Relaxed point defects in Si3N4 (P63/m)

Each is one defect in a periodic cell, named by the atoms that it adds and removes. Nearby atoms may have rearranged, and its site needn't be the most stable one. Unless it was free, the lattice is the bulk crystal's, which may come from another functional.

One interstitial N atom (N49Si36, net moment 1 μB), relaxed in r2SCAN with the lattice free:
85
Lattice="3.8189 -6.6721 -5.81 -7.6156 0.0142 -5.8117 3.7945 6.6584 -5.8105" pbc="T T T"
N -1.288 -1.894 -15.257
N 2.361 -0.229 -15.264
Si -2.193 -1.499 -13.845
Si 2.395 -1.181 -13.806
Si -0.209 2.728 -13.81
Si 0.188 -2.755 -12.384
N -1.376 -1.993 -12.386
N 2.215 -0.149 -12.406
Si -2.421 1.177 -12.368
Si 2.195 1.582 -12.38
N -1.02 2.207 -12.359
N -2.444 -4.701 -10.927
Si -4.005 -3.942 -10.93
N -3.778 -2.226 -10.934
N 0.986 -2.239 -10.921
N 3.759 -1.661 -10.941
Si -2.199 -1.527 -10.924
Si 5.498 -1.459 -10.918
Si 2.178 -1.012 -10.925
N -2.375 0.207 -10.921
N 5.419 0.309 -10.913
N 1.377 2.041 -10.909
Si -0.225 2.721 -10.9
N -2.775 4.412 -10.914
N -0.013 4.442 -10.886
Si -1.405 5.478 -10.903
Si -1.615 -5.15 -9.468
N -0.019 -4.468 -9.473
N -4.813 -4.386 -9.451
Si 0.19 -2.749 -9.459
N -1.37 -1.994 -9.465
Si -2.419 1.163 -9.465
Si 5.227 1.202 -9.465
N -3.82 2.201 -9.473
N 3.805 2.216 -9.461
Si -3.6 3.933 -9.462
N 2.426 4.677 -9.45
N -5.141 -0.283 -9.433
N 2.236 -0.155 -9.438
Si 2.195 1.58 -9.442
N -1.018 2.2 -9.442
Si 3.627 -3.965 -8.057
N 3.831 -2.235 -8.123
Si 2.428 -1.211 -8.052
N -2.42 -4.626 -8.028
N 1.032 -2.251 -8.025
N -3.781 -2.227 -7.962
Si -2.202 -1.538 -8.009
Si -5.168 -1.21 -7.987
N -2.423 0.185 -8.026
N 5.22 0.22 -8.018
N 1.381 2.021 -7.969
Si -0.219 2.712 -7.975
N -2.773 4.393 -8.001
Si 1.585 5.141 -7.99
N -0.023 4.448 -7.946
Si 1.429 -5.463 -6.555
N 0.013 -4.444 -6.554
N 2.807 -4.406 -6.598
Si 0.224 -2.719 -6.556
N -1.356 -1.983 -6.553
N 2.468 -0.289 -6.603
Si -2.48 1.125 -6.571
Si 2.241 1.429 -6.572
Si -5.432 1.502 -6.565
N -1.043 2.087 -6.572
N -3.84 2.196 -6.562
Si 4.013 3.929 -6.56
N 2.501 4.766 -6.58
N -5.23 -0.227 -6.548
N 3.794 2.197 -6.543
N 1.031 -2.208 -5.105
Si -2.211 -1.544 -5.097
Si 2.45 -1.206 -5.112
N -2.433 0.186 -5.103
N 1.367 1.566 -5.103
Si -0.18 2.27 -5.107
N 0.492 3.815 -5.111
Si 0.22 -2.714 -3.647
Si -2.483 1.131 -3.637
Si 2.244 1.411 -3.64
N -1.04 2.087 -3.64
N 1.051 -2.25 -2.198
N -2.458 0.206 -2.175
N 1.374 1.941 -2.225
